Relaxed structures from a DFT study of benzotriazole adsorbed on bare Cu2O(111)

They can include metastable forms and reference structures, such as a clean host or a free molecule. Learned potentials proposed many of the starting structures, and made any amorphous part.

A slab (C6Cu64H5N3O32), relaxed in r2SCAN+rVV10 with the first 48 atoms held:
110
Lattice="11.9648 0 0 -5.9824 10.3618 0 0 0 30" pbc="T T F"
O 3.5 1.739 5
O 9.482 1.739 5
O 0.509 6.92 5
O 6.491 6.92 5
Cu -1.04 2.603 5.627
Cu 4.942 2.603 5.627
Cu -4.031 7.784 5.627
Cu 1.951 7.784 5.627
Cu 3.378 0.077 5.687
Cu 9.361 0.077 5.687
Cu 2.124 2.662 5.716
Cu 8.107 2.662 5.716
Cu 0.387 5.258 5.687
Cu 6.369 5.258 5.687
Cu -0.867 7.843 5.716
Cu 5.116 7.843 5.716
O 0.505 3.472 6.111
O 6.487 3.472 6.111
O -2.486 8.653 6.111
O 3.496 8.653 6.111
Cu -2.011 4.684 6.224
Cu 3.971 4.684 6.224
Cu -5.002 9.865 6.224
Cu 0.98 9.865 6.224
O -0.15 0.395 7.472
O 5.833 0.395 7.472
O -3.141 5.576 7.472
O 2.841 5.576 7.472
Cu 0.05 3.676 7.914
Cu 6.032 3.676 7.914
Cu -2.941 8.857 7.914
Cu 3.041 8.857 7.914
Cu 1.334 1.229 8.211
Cu 4.325 1.218 8.158
Cu 7.316 1.229 8.211
Cu 10.307 1.218 8.158
Cu -1.658 6.41 8.211
Cu 1.334 6.399 8.158
Cu 4.325 6.41 8.211
Cu 7.316 6.399 8.158
Cu 2.772 3.872 8.253
Cu 8.754 3.872 8.253
Cu -0.219 9.053 8.253
Cu 5.763 9.053 8.253
O 2.842 2.11 8.836
O 8.824 2.11 8.836
O -0.149 7.291 8.836
O 5.833 7.291 8.836
O -0.268 3.902 9.733
O 2.745 8.934 9.746
O -3.321 9.088 9.72
O 5.802 3.706 9.752
Cu 1.324 4.683 10.306
Cu 7.247 4.733 10.306
Cu 4.232 9.914 10.284
Cu -0.293 2.197 10.449
Cu -1.756 4.793 10.377
Cu 2.82 7.202 10.398
Cu -3.288 7.381 10.432
Cu -1.789 9.847 10.434
Cu -4.784 9.993 10.405
Cu 5.783 1.989 10.451
Cu 4.327 4.557 10.462
Cu 1.251 9.76 10.451
Cu 8.759 1.833 10.664
Cu 2.693 2.157 10.66
Cu 5.795 7.067 10.669
Cu -0.341 7.238 10.661
O -3.257 5.649 11.043
O 5.737 0.255 11.122
O 11.655 0.468 11.07
O 2.856 5.477 11.059
O 8.787 1.444 12.489
O 2.537 2.233 12.493
Cu 8.486 4.421 12.463
O 5.817 6.782 12.508
O -0.561 7.202 12.495
Cu 5.331 9.651 12.506
Cu 1.812 5.432 12.637
Cu 2.474 0.404 12.75
Cu -2.095 8.213 12.699
Cu 4.273 2.792 12.803
Cu 5.443 0.155 12.931
Cu 10.108 2.662 12.912
Cu 0.959 3.104 12.887
Cu 5.97 4.974 12.876
Cu -0.582 5.411 12.948
Cu 1.14 7.79 12.914
Cu 7.123 8.014 12.919
Cu 2.842 10.014 12.928
Cu 7.291 2.409 12.974
Cu 4.227 7.591 12.982
O 5.844 3.303 13.541
O -3.5 9.095 13.491
O -0.582 3.731 13.597
O 2.713 8.34 13.6
N 5.295 0.018 14.773
H -2.569 9.539 14.848
N -1.772 9.903 15.423
N 6.21 0.412 15.605
C -1.552 9.992 16.753
C 5.721 0.193 16.859
H -3.3 9.226 17.791
C -2.311 9.657 17.875
C 6.296 0.441 18.109
H 7.285 0.873 18.186
C -1.725 9.91 19.099
C 5.547 0.111 19.216
H -2.272 9.669 20.003
H 5.95 0.285 20.206

A slab (C6Cu64H5N3O32), relaxed in r2SCAN+rVV10 with the first 48 atoms held:
110
Lattice="11.9648 0 0 -5.9824 10.3618 0 0 0 30" pbc="T T F"
O 3.5 1.739 5
O 9.482 1.739 5
O 0.509 6.92 5
O 6.491 6.92 5
Cu -1.04 2.603 5.627
Cu 4.942 2.603 5.627
Cu -4.031 7.784 5.627
Cu 1.951 7.784 5.627
Cu 3.378 0.077 5.687
Cu 9.361 0.077 5.687
Cu 2.124 2.662 5.716
Cu 8.107 2.662 5.716
Cu 0.387 5.258 5.687
Cu 6.369 5.258 5.687
Cu -0.867 7.843 5.716
Cu 5.116 7.843 5.716
O 0.505 3.472 6.111
O 6.487 3.472 6.111
O -2.486 8.653 6.111
O 3.496 8.653 6.111
Cu -2.011 4.684 6.224
Cu 3.971 4.684 6.224
Cu -5.002 9.865 6.224
Cu 0.98 9.865 6.224
O -0.15 0.395 7.472
O 5.833 0.395 7.472
O -3.141 5.576 7.472
O 2.841 5.576 7.472
Cu 0.05 3.676 7.914
Cu 6.032 3.676 7.914
Cu -2.941 8.857 7.914
Cu 3.041 8.857 7.914
Cu 1.334 1.229 8.211
Cu 4.325 1.218 8.158
Cu 7.316 1.229 8.211
Cu 10.307 1.218 8.158
Cu -1.658 6.41 8.211
Cu 1.334 6.399 8.158
Cu 4.325 6.41 8.211
Cu 7.316 6.399 8.158
Cu 2.772 3.872 8.253
Cu 8.754 3.872 8.253
Cu -0.219 9.053 8.253
Cu 5.763 9.053 8.253
O 2.842 2.11 8.836
O 8.824 2.11 8.836
O -0.149 7.291 8.836
O 5.833 7.291 8.836
O 5.711 3.915 9.732
O -3.237 8.922 9.748
O 2.651 9.099 9.713
O -0.157 3.698 9.76
Cu 1.286 4.716 10.328
Cu 7.307 4.673 10.312
Cu -1.759 9.916 10.284
Cu 4.228 4.811 10.383
Cu -3.146 7.186 10.391
Cu 2.685 7.396 10.438
Cu -4.727 9.757 10.45
Cu 4.185 9.853 10.433
Cu 1.193 10.015 10.397
Cu -0.194 1.981 10.45
Cu 5.688 2.212 10.451
Cu -1.642 4.534 10.46
Cu 2.818 1.85 10.656
Cu 8.669 2.148 10.662
Cu -0.215 7.025 10.665
Cu 5.626 7.291 10.665
O -3.114 5.455 11.045
O 2.725 5.663 11.05
O 11.72 0.251 11.115
O 5.659 0.482 11.064
O 2.886 1.516 12.482
O 8.518 2.245 12.497
Cu 2.533 4.516 12.532
O -0.224 6.688 12.501
O 5.408 7.325 12.504
Cu -0.617 9.613 12.472
Cu 7.792 5.559 12.606
Cu 8.439 0.416 12.774
Cu 10.257 2.791 12.783
Cu 3.858 8.284 12.79
Cu 11.523 0.173 12.938
Cu 1.365 2.445 12.936
Cu 4.182 2.765 12.897
Cu 6.969 3.186 12.865
Cu -0.016 4.909 12.938
Cu 1.086 7.942 12.856
Cu 7.111 7.888 12.94
Cu -3.098 10.072 12.887
Cu 5.41 5.537 12.961
Cu -1.781 7.575 12.967
O 2.357 9.088 13.396
O -0.13 3.222 13.62
O 5.443 3.849 13.583
O -3.254 8.41 13.585
N 11.521 0.182 14.789
H -0.299 2.22 14.979
N -0.378 1.323 15.51
N 5.494 9.501 15.56
C -0.375 1.007 16.824
C 5.535 9.959 16.844
C -0.315 1.767 17.993
H -0.258 2.847 17.973
H 5.463 8.179 18.067
C 5.519 9.259 18.054
C -0.331 1.057 19.176
C 5.578 10.009 19.209
H -0.285 1.597 20.114
H 5.569 9.511 20.17

A slab (C6Cu64H5N3O32), relaxed in r2SCAN+rVV10 with the first 48 atoms held:
110
Lattice="11.9648 0 0 -5.9824 10.3618 0 0 0 30" pbc="T T F"
O 3.5 1.739 5
O 9.482 1.739 5
O 0.509 6.92 5
O 6.491 6.92 5
Cu -1.04 2.603 5.627
Cu 4.942 2.603 5.627
Cu -4.031 7.784 5.627
Cu 1.951 7.784 5.627
Cu 3.378 0.077 5.687
Cu 9.361 0.077 5.687
Cu 2.124 2.662 5.716
Cu 8.107 2.662 5.716
Cu 0.387 5.258 5.687
Cu 6.369 5.258 5.687
Cu -0.867 7.843 5.716
Cu 5.116 7.843 5.716
O 0.505 3.472 6.111
O 6.487 3.472 6.111
O -2.486 8.653 6.111
O 3.496 8.653 6.111
Cu -2.011 4.684 6.224
Cu 3.971 4.684 6.224
Cu -5.002 9.865 6.224
Cu 0.98 9.865 6.224
O -0.15 0.395 7.472
O 5.833 0.395 7.472
O -3.141 5.576 7.472
O 2.841 5.576 7.472
Cu 0.05 3.676 7.914
Cu 6.032 3.676 7.914
Cu -2.941 8.857 7.914
Cu 3.041 8.857 7.914
Cu 1.334 1.229 8.211
Cu 4.325 1.218 8.158
Cu 7.316 1.229 8.211
Cu 10.307 1.218 8.158
Cu -1.658 6.41 8.211
Cu 1.334 6.399 8.158
Cu 4.325 6.41 8.211
Cu 7.316 6.399 8.158
Cu 2.772 3.872 8.253
Cu 8.754 3.872 8.253
Cu -0.219 9.053 8.253
Cu 5.763 9.053 8.253
O 2.842 2.11 8.836
O 8.824 2.11 8.836
O -0.149 7.291 8.836
O 5.833 7.291 8.836
O 5.707 3.916 9.732
O -3.237 8.92 9.748
O 2.65 9.101 9.713
O -0.158 3.699 9.759
Cu 1.284 4.717 10.329
Cu 7.305 4.672 10.311
Cu -1.759 9.915 10.285
Cu -0.194 1.983 10.449
Cu 4.224 4.812 10.383
Cu -3.147 7.184 10.392
Cu 2.682 7.399 10.438
Cu -4.726 9.756 10.449
Cu 4.185 9.854 10.431
Cu 1.191 10.017 10.397
Cu 5.685 2.213 10.451
Cu -1.643 4.533 10.463
Cu 2.815 1.851 10.657
Cu 8.665 2.15 10.662
Cu -0.22 7.025 10.664
Cu 5.621 7.293 10.665
O -3.117 5.453 11.046
O 2.722 5.665 11.05
O 11.721 0.252 11.113
O 5.657 0.483 11.063
O 2.88 1.523 12.483
O 8.511 2.252 12.496
Cu 2.528 4.523 12.535
O -0.233 6.694 12.501
O 5.397 7.332 12.503
Cu -0.625 9.624 12.479
Cu 7.78 5.569 12.6
Cu 8.429 0.422 12.773
Cu 10.252 2.798 12.775
Cu 3.847 8.289 12.791
Cu 11.509 0.179 12.933
Cu 1.358 2.451 12.94
Cu 4.176 2.772 12.898
Cu 6.962 3.192 12.863
Cu -0.024 4.914 12.938
Cu 1.076 7.949 12.856
Cu 7.1 7.896 12.937
Cu -3.106 10.079 12.887
Cu 5.4 5.544 12.961
Cu -1.791 7.582 12.965
O 2.346 9.095 13.396
O -0.137 3.227 13.62
O 5.437 3.856 13.583
O -3.264 8.416 13.582
N 11.465 0.188 14.783
H -0.34 2.224 14.98
N -0.449 1.328 15.507
N 5.382 9.508 15.549
C -0.52 1.012 16.819
C 5.364 9.965 16.834
C -0.512 1.77 17.991
H -0.437 2.849 17.975
H 5.194 8.186 18.049
C 5.269 9.265 18.041
C -0.606 1.06 19.171
C 5.277 10.014 19.198
H -0.604 1.599 20.11
H 5.206 9.516 20.156

A slab (C6Cu64H5N3O32), relaxed in r2SCAN+rVV10 with the first 48 atoms held:
110
Lattice="11.9648 0 0 -5.9824 10.3618 0 0 0 30" pbc="T T F"
O 3.5 1.739 5
O 9.482 1.739 5
O 0.509 6.92 5
O 6.491 6.92 5
Cu -1.04 2.603 5.627
Cu 4.942 2.603 5.627
Cu -4.031 7.784 5.627
Cu 1.951 7.784 5.627
Cu 3.378 0.077 5.687
Cu 9.361 0.077 5.687
Cu 2.124 2.662 5.716
Cu 8.107 2.662 5.716
Cu 0.387 5.258 5.687
Cu 6.369 5.258 5.687
Cu -0.867 7.843 5.716
Cu 5.116 7.843 5.716
O 0.505 3.472 6.111
O 6.487 3.472 6.111
O -2.486 8.653 6.111
O 3.496 8.653 6.111
Cu -2.011 4.684 6.224
Cu 3.971 4.684 6.224
Cu -5.002 9.865 6.224
Cu 0.98 9.865 6.224
O -0.15 0.395 7.472
O 5.833 0.395 7.472
O -3.141 5.576 7.472
O 2.841 5.576 7.472
Cu 0.05 3.676 7.914
Cu 6.032 3.676 7.914
Cu -2.941 8.857 7.914
Cu 3.041 8.857 7.914
Cu 1.334 1.229 8.211
Cu 4.325 1.218 8.158
Cu 7.316 1.229 8.211
Cu 10.307 1.218 8.158
Cu -1.658 6.41 8.211
Cu 1.334 6.399 8.158
Cu 4.325 6.41 8.211
Cu 7.316 6.399 8.158
Cu 2.772 3.872 8.253
Cu 8.754 3.872 8.253
Cu -0.219 9.053 8.253
Cu 5.763 9.053 8.253
O 2.842 2.11 8.836
O 8.824 2.11 8.836
O -0.149 7.291 8.836
O 5.833 7.291 8.836
O -0.21 3.861 9.741
O -3.222 8.974 9.743
O 2.677 9.091 9.721
O 5.726 3.661 9.757
Cu 7.241 4.608 10.288
Cu 4.277 4.657 10.331
Cu 1.285 4.795 10.32
Cu -4.732 9.908 10.29
Cu -0.226 2.145 10.433
Cu -3.196 7.236 10.393
Cu 2.754 7.369 10.407
Cu 4.192 9.947 10.362
Cu 5.698 1.961 10.525
Cu -1.718 4.665 10.451
Cu 1.19 9.883 10.517
Cu -1.732 9.749 10.552
Cu 2.741 1.813 10.657
Cu 8.755 2.129 10.664
Cu 5.663 7.031 10.653
Cu -0.169 7.206 10.664
O 11.707 0.4 11.007
O 8.711 5.503 11.039
O 2.829 5.618 10.982
O 5.678 0.282 11.342
Cu 2.69 4.404 12.42
Cu 5.953 9.526 12.415
O 2.592 1.392 12.471
O 8.693 2.185 12.504
O 5.464 6.675 12.476
O -0.134 7.113 12.498
Cu 7.876 5.06 12.679
Cu -1.864 7.748 12.722
Cu 1.382 8.136 12.726
Cu 8.731 0.358 12.752
Cu -1.645 3.003 12.797
Cu 0.014 5.294 12.791
Cu 4.16 7.925 12.787
Cu -3.547 9.941 12.836
Cu 1.231 2.562 12.881
Cu 4.035 2.431 12.969
Cu 7.03 2.79 12.981
Cu 5.43 4.923 13.02
Cu 7.045 7.471 12.992
Cu 5.99 0.197 13.209
O 2.847 9.012 13.322
O -0.085 3.626 13.464
O -3.41 8.27 13.529
O 5.444 3.266 13.725
H 4.162 0.103 14.962
C -0.82 10.069 15.117
H 6.108 1.669 15.249
C 6.252 0.593 15.261
H -1.569 8.057 15.308
C -0.689 8.681 15.406
C 7.468 0.027 15.703
C 0.504 8.135 15.829
N 8.685 0.611 15.921
H 0.588 7.078 16.049
C 1.586 9.016 15.968
N 2.876 8.873 16.345
N 3.533 10.056 16.299
H 3.392 8.037 16.564

A slab (C6Cu64H5N3O32), relaxed in r2SCAN+rVV10 with the first 48 atoms held:
110
Lattice="11.9648 0 0 -5.9824 10.3618 0 0 0 30" pbc="T T F"
O 3.5 1.739 5
O 9.482 1.739 5
O 0.509 6.92 5
O 6.491 6.92 5
Cu -1.04 2.603 5.627
Cu 4.942 2.603 5.627
Cu -4.031 7.784 5.627
Cu 1.951 7.784 5.627
Cu 3.378 0.077 5.687
Cu 9.361 0.077 5.687
Cu 2.124 2.662 5.716
Cu 8.107 2.662 5.716
Cu 0.387 5.258 5.687
Cu 6.369 5.258 5.687
Cu -0.867 7.843 5.716
Cu 5.116 7.843 5.716
O 0.505 3.472 6.111
O 6.487 3.472 6.111
O -2.486 8.653 6.111
O 3.496 8.653 6.111
Cu -2.011 4.684 6.224
Cu 3.971 4.684 6.224
Cu -5.002 9.865 6.224
Cu 0.98 9.865 6.224
O -0.15 0.395 7.472
O 5.833 0.395 7.472
O -3.141 5.576 7.472
O 2.841 5.576 7.472
Cu 0.05 3.676 7.914
Cu 6.032 3.676 7.914
Cu -2.941 8.857 7.914
Cu 3.041 8.857 7.914
Cu 1.334 1.229 8.211
Cu 4.325 1.218 8.158
Cu 7.316 1.229 8.211
Cu 10.307 1.218 8.158
Cu -1.658 6.41 8.211
Cu 1.334 6.399 8.158
Cu 4.325 6.41 8.211
Cu 7.316 6.399 8.158
Cu 2.772 3.872 8.253
Cu 8.754 3.872 8.253
Cu -0.219 9.053 8.253
Cu 5.763 9.053 8.253
O 2.842 2.11 8.836
O 8.824 2.11 8.836
O -0.149 7.291 8.836
O 5.833 7.291 8.836
O -0.351 3.891 9.721
O 2.769 8.914 9.745
O -3.328 9.176 9.711
O 5.795 3.797 9.753
Cu 1.25 4.663 10.271
Cu 7.258 4.801 10.313
Cu -1.729 9.903 10.309
Cu 5.827 2.054 10.377
Cu -0.362 2.191 10.448
Cu 4.295 4.62 10.449
Cu -1.797 4.84 10.39
Cu 2.83 7.181 10.395
Cu 1.301 9.789 10.444
Cu -4.825 9.995 10.435
Cu -3.337 7.484 10.452
Cu 4.203 9.853 10.451
Cu 8.691 1.963 10.665
Cu 2.587 2.277 10.651
Cu 5.753 7.179 10.664
Cu -0.423 7.412 10.663
O 5.789 0.321 11.03
O 2.77 5.448 11.044
O 11.615 0.469 11.128
O -3.265 5.753 11.057
Cu 1.555 5.835 12.441
Cu 4.698 0.761 12.499
O 8.577 1.825 12.508
O 2.284 2.559 12.464
O 5.737 7.054 12.502
O -0.762 7.632 12.488
Cu 8.239 4.781 12.612
Cu 8.64 0.006 12.801
Cu 4.115 7.904 12.775
Cu 7.083 8.291 12.758
Cu 11.421 0.333 12.95
Cu 2.327 0.775 12.915
Cu 9.914 3.022 12.937
Cu 4.01 3.054 12.894
Cu 0.716 3.455 12.871
Cu 5.773 5.245 12.874
Cu 0.976 8.142 12.854
Cu -2.203 8.704 12.905
Cu 7.03 2.723 12.96
Cu -0.784 5.841 12.96
O 2.603 8.664 13.4
O 5.581 3.591 13.585
O -0.798 4.149 13.579
O -3.72 9.45 13.586
N 11.444 0.306 14.802
H -4.652 9.787 14.938
N -5.462 10.153 15.492
N 10.531 0.768 15.601
C -5.705 10.292 16.813
C 10.98 0.558 16.872
H -4.017 9.472 17.905
C -4.985 9.952 17.959
C 10.392 0.867 18.103
H 9.425 1.348 18.149
C 11.103 0.531 19.235
C -5.581 10.266 19.162
H -5.066 10.025 20.084
H 10.688 0.751 20.211

A slab (C6Cu64H5N3O32), relaxed in r2SCAN+rVV10 with the first 48 atoms held:
110
Lattice="11.9648 0 0 -5.9824 10.3618 0 0 0 30" pbc="T T F"
O 3.5 1.739 5
O 9.482 1.739 5
O 0.509 6.92 5
O 6.491 6.92 5
Cu -1.04 2.603 5.627
Cu 4.942 2.603 5.627
Cu -4.031 7.784 5.627
Cu 1.951 7.784 5.627
Cu 3.378 0.077 5.687
Cu 9.361 0.077 5.687
Cu 2.124 2.662 5.716
Cu 8.107 2.662 5.716
Cu 0.387 5.258 5.687
Cu 6.369 5.258 5.687
Cu -0.867 7.843 5.716
Cu 5.116 7.843 5.716
O 0.505 3.472 6.111
O 6.487 3.472 6.111
O -2.486 8.653 6.111
O 3.496 8.653 6.111
Cu -2.011 4.684 6.224
Cu 3.971 4.684 6.224
Cu -5.002 9.865 6.224
Cu 0.98 9.865 6.224
O -0.15 0.395 7.472
O 5.833 0.395 7.472
O -3.141 5.576 7.472
O 2.841 5.576 7.472
Cu 0.05 3.676 7.914
Cu 6.032 3.676 7.914
Cu -2.941 8.857 7.914
Cu 3.041 8.857 7.914
Cu 1.334 1.229 8.211
Cu 4.325 1.218 8.158
Cu 7.316 1.229 8.211
Cu 10.307 1.218 8.158
Cu -1.658 6.41 8.211
Cu 1.334 6.399 8.158
Cu 4.325 6.41 8.211
Cu 7.316 6.399 8.158
Cu 2.772 3.872 8.253
Cu 8.754 3.872 8.253
Cu -0.219 9.053 8.253
Cu 5.763 9.053 8.253
O 2.842 2.11 8.836
O 8.824 2.11 8.836
O -0.149 7.291 8.836
O 5.833 7.291 8.836
O -0.355 3.897 9.72
O 2.771 8.911 9.746
O -3.328 9.171 9.711
O 5.795 3.79 9.753
Cu 1.248 4.661 10.273
Cu 7.256 4.797 10.312
Cu -1.729 9.899 10.308
Cu 5.826 2.048 10.379
Cu -0.362 2.196 10.445
Cu 4.295 4.613 10.449
Cu -1.801 4.843 10.391
Cu 2.832 7.176 10.395
Cu 1.301 9.784 10.446
Cu 4.204 9.854 10.449
Cu -4.823 9.994 10.434
Cu -3.342 7.481 10.458
Cu 8.688 1.955 10.665
Cu 2.584 2.267 10.652
Cu 5.747 7.169 10.663
Cu -0.426 7.408 10.661
O 5.788 0.315 11.032
O 2.77 5.441 11.043
O 11.617 0.473 11.122
O -3.27 5.75 11.063
Cu 4.693 0.744 12.502
O 8.575 1.81 12.508
O 2.283 2.539 12.467
Cu 1.565 5.824 12.45
O 5.731 7.036 12.501
O -0.762 7.622 12.486
Cu 8.235 4.766 12.611
Cu 7.086 8.27 12.737
Cu 4.107 7.881 12.774
Cu 2.654 10.353 12.801
Cu 11.426 0.32 12.941
Cu 2.321 0.757 12.925
Cu 4.008 3.038 12.895
Cu 9.914 3.008 12.927
Cu 0.716 3.441 12.867
Cu 5.768 5.228 12.873
Cu 0.975 8.128 12.857
Cu -2.206 8.69 12.905
Cu 7.028 2.709 12.96
Cu -0.781 5.829 12.953
O 2.601 8.649 13.402
O 5.579 3.574 13.586
O -0.8 4.136 13.569
O -3.727 9.429 13.587
N 11.398 0.196 14.788
H -4.69 9.696 14.929
N -5.531 9.995 15.477
N 10.421 0.526 15.576
C 10.795 0.166 16.837
C 6.099 9.95 16.784
H -4.228 9.032 17.876
C -5.214 9.476 17.923
C 10.113 0.285 18.052
H 9.125 0.725 18.091
C 6.061 9.602 19.111
C 4.773 10.177 19.177
H 6.52 9.246 20.026
H 4.283 10.244 20.14

A slab (C6Cu64H5N3O32), relaxed in r2SCAN+rVV10 with the first 48 atoms held:
110
Lattice="11.9648 0 0 -5.9824 10.3618 0 0 0 30" pbc="T T F"
O 3.5 1.739 5
O 9.482 1.739 5
O 0.509 6.92 5
O 6.491 6.92 5
Cu -1.04 2.603 5.627
Cu 4.942 2.603 5.627
Cu -4.031 7.784 5.627
Cu 1.951 7.784 5.627
Cu 3.378 0.077 5.687
Cu 9.361 0.077 5.687
Cu 2.124 2.662 5.716
Cu 8.107 2.662 5.716
Cu 0.387 5.258 5.687
Cu 6.369 5.258 5.687
Cu -0.867 7.843 5.716
Cu 5.116 7.843 5.716
O 0.505 3.472 6.111
O 6.487 3.472 6.111
O -2.486 8.653 6.111
O 3.496 8.653 6.111
Cu -2.011 4.684 6.224
Cu 3.971 4.684 6.224
Cu -5.002 9.865 6.224
Cu 0.98 9.865 6.224
O -0.15 0.395 7.472
O 5.833 0.395 7.472
O -3.141 5.576 7.472
O 2.841 5.576 7.472
Cu 0.05 3.676 7.914
Cu 6.032 3.676 7.914
Cu -2.941 8.857 7.914
Cu 3.041 8.857 7.914
Cu 1.334 1.229 8.211
Cu 4.325 1.218 8.158
Cu 7.316 1.229 8.211
Cu 10.307 1.218 8.158
Cu -1.658 6.41 8.211
Cu 1.334 6.399 8.158
Cu 4.325 6.41 8.211
Cu 7.316 6.399 8.158
Cu 2.772 3.872 8.253
Cu 8.754 3.872 8.253
Cu -0.219 9.053 8.253
Cu 5.763 9.053 8.253
O 2.842 2.11 8.836
O 8.824 2.11 8.836
O -0.149 7.291 8.836
O 5.833 7.291 8.836
O -0.271 3.899 9.734
O 2.726 8.939 9.743
O -3.312 9.091 9.721
O 5.796 3.688 9.753
Cu 1.321 4.682 10.303
Cu 7.239 4.723 10.3
Cu 4.218 9.915 10.275
Cu -0.3 2.193 10.448
Cu -1.761 4.79 10.377
Cu 2.813 7.206 10.393
Cu -3.29 7.378 10.421
Cu -4.784 9.992 10.395
Cu 5.78 1.976 10.469
Cu 4.324 4.549 10.458
Cu 1.238 9.761 10.469
Cu -1.785 9.852 10.451
Cu 8.754 1.835 10.664
Cu 2.691 2.165 10.659
Cu 5.776 7.052 10.666
Cu -0.343 7.243 10.661
O 2.855 5.479 11.049
O 8.698 5.645 11.034
O 11.649 0.459 11.06
O 5.734 0.253 11.169
O 8.786 1.447 12.49
O 2.528 2.243 12.492
Cu 8.468 4.422 12.46
O 5.782 6.754 12.502
O -0.568 7.215 12.496
Cu 5.313 9.634 12.487
Cu 1.811 5.449 12.628
Cu 2.453 0.409 12.711
Cu -2.111 8.212 12.682
Cu 4.264 2.79 12.813
Cu 10.104 2.671 12.905
Cu 0.953 3.118 12.882
Cu 5.955 4.953 12.883
Cu -0.585 5.424 12.946
Cu 1.13 7.801 12.922
Cu 7.091 7.988 12.892
Cu 2.835 10.018 12.93
Cu 5.412 0.166 12.979
Cu 7.288 2.403 12.983
Cu 4.204 7.582 12.983
O -3.541 9.089 13.435
O 5.838 3.285 13.557
O -0.589 3.744 13.591
O 2.703 8.348 13.611
N 5.18 0.04 14.819
H -2.681 9.534 14.779
N -1.924 9.918 15.399
N 6.023 0.47 15.708
C -1.806 10.044 16.738
C 5.444 0.272 16.927
H -3.618 9.267 17.651
C -2.647 9.719 17.804
C 5.915 0.557 18.213
H 6.887 1.008 18.359
C -2.164 10.009 19.063
C 5.085 0.237 19.266
H -2.776 9.778 19.926
H 5.407 0.44 20.28

A slab (C6Cu64H5N3O32), relaxed in r2SCAN+rVV10 with the first 48 atoms held:
110
Lattice="11.9648 0 0 -5.9824 10.3618 0 0 0 30" pbc="T T F"
O 3.5 1.739 5
O 9.482 1.739 5
O 0.509 6.92 5
O 6.491 6.92 5
Cu -1.04 2.603 5.627
Cu 4.942 2.603 5.627
Cu -4.031 7.784 5.627
Cu 1.951 7.784 5.627
Cu 3.378 0.077 5.687
Cu 9.361 0.077 5.687
Cu 2.124 2.662 5.716
Cu 8.107 2.662 5.716
Cu 0.387 5.258 5.687
Cu 6.369 5.258 5.687
Cu -0.867 7.843 5.716
Cu 5.116 7.843 5.716
O 0.505 3.472 6.111
O 6.487 3.472 6.111
O -2.486 8.653 6.111
O 3.496 8.653 6.111
Cu -2.011 4.684 6.224
Cu 3.971 4.684 6.224
Cu -5.002 9.865 6.224
Cu 0.98 9.865 6.224
O -0.15 0.395 7.472
O 5.833 0.395 7.472
O -3.141 5.576 7.472
O 2.841 5.576 7.472
Cu 0.05 3.676 7.914
Cu 6.032 3.676 7.914
Cu -2.941 8.857 7.914
Cu 3.041 8.857 7.914
Cu 1.334 1.229 8.211
Cu 4.325 1.218 8.158
Cu 7.316 1.229 8.211
Cu 10.307 1.218 8.158
Cu -1.658 6.41 8.211
Cu 1.334 6.399 8.158
Cu 4.325 6.41 8.211
Cu 7.316 6.399 8.158
Cu 2.772 3.872 8.253
Cu 8.754 3.872 8.253
Cu -0.219 9.053 8.253
Cu 5.763 9.053 8.253
O 2.842 2.11 8.836
O 8.824 2.11 8.836
O -0.149 7.291 8.836
O 5.833 7.291 8.836
O -0.373 3.806 9.727
O -3.421 9.193 9.687
O 5.795 3.81 9.757
O 2.826 8.998 9.753
Cu 1.214 4.638 10.243
Cu 7.273 4.809 10.29
Cu 2.839 7.239 10.343
Cu -1.787 9.891 10.252
Cu 5.814 2.057 10.355
Cu 4.283 4.638 10.428
Cu -1.802 4.796 10.382
Cu -3.367 7.494 10.422
Cu 1.309 9.832 10.412
Cu 4.248 9.907 10.549
Cu -4.888 10.027 10.497
Cu -0.399 2.147 10.577
Cu 8.684 1.993 10.663
Cu 2.605 2.278 10.659
Cu 5.721 7.167 10.661
Cu -0.428 7.446 10.651
O 2.737 5.488 10.948
O 5.749 0.309 10.967
O -3.244 5.762 11.037
O 11.619 0.473 11.385
Cu 1.549 5.97 12.335
Cu 4.597 0.819 12.378
O 8.536 1.914 12.506
O 2.245 2.615 12.458
O 5.639 7.051 12.501
O -0.786 7.715 12.458
Cu 8.114 4.907 12.617
Cu 8.568 0.08 12.738
Cu 0.692 3.595 12.71
Cu 4.034 7.942 12.745
Cu 9.862 3.165 12.829
Cu 0.932 8.229 12.849
Cu 6.971 8.304 12.764
Cu -2.27 8.752 12.784
Cu 2.254 0.824 12.889
Cu 3.956 3.093 12.937
Cu 5.678 5.263 12.927
Cu -0.791 5.938 12.934
Cu 6.982 2.797 12.959
Cu 5.275 10.331 13.201
O 2.55 8.753 13.399
O -3.784 9.476 13.427
O -0.821 4.239 13.534
O 5.529 3.61 13.633
H 10.004 1.457 14.888
C 10.917 0.901 15.077
H 0.043 3.642 15.145
H 3.968 9.334 15.12
C 4.913 9.856 15.233
C 0.139 1.543 15.489
N 0.53 2.833 15.538
C 6.033 9.155 15.767
H 5.955 8.079 15.874
C 1.241 0.838 15.996
N 1.801 2.928 16.001
C -4.783 9.805 16.15
N 2.232 1.74 16.286
H -3.932 9.271 16.55
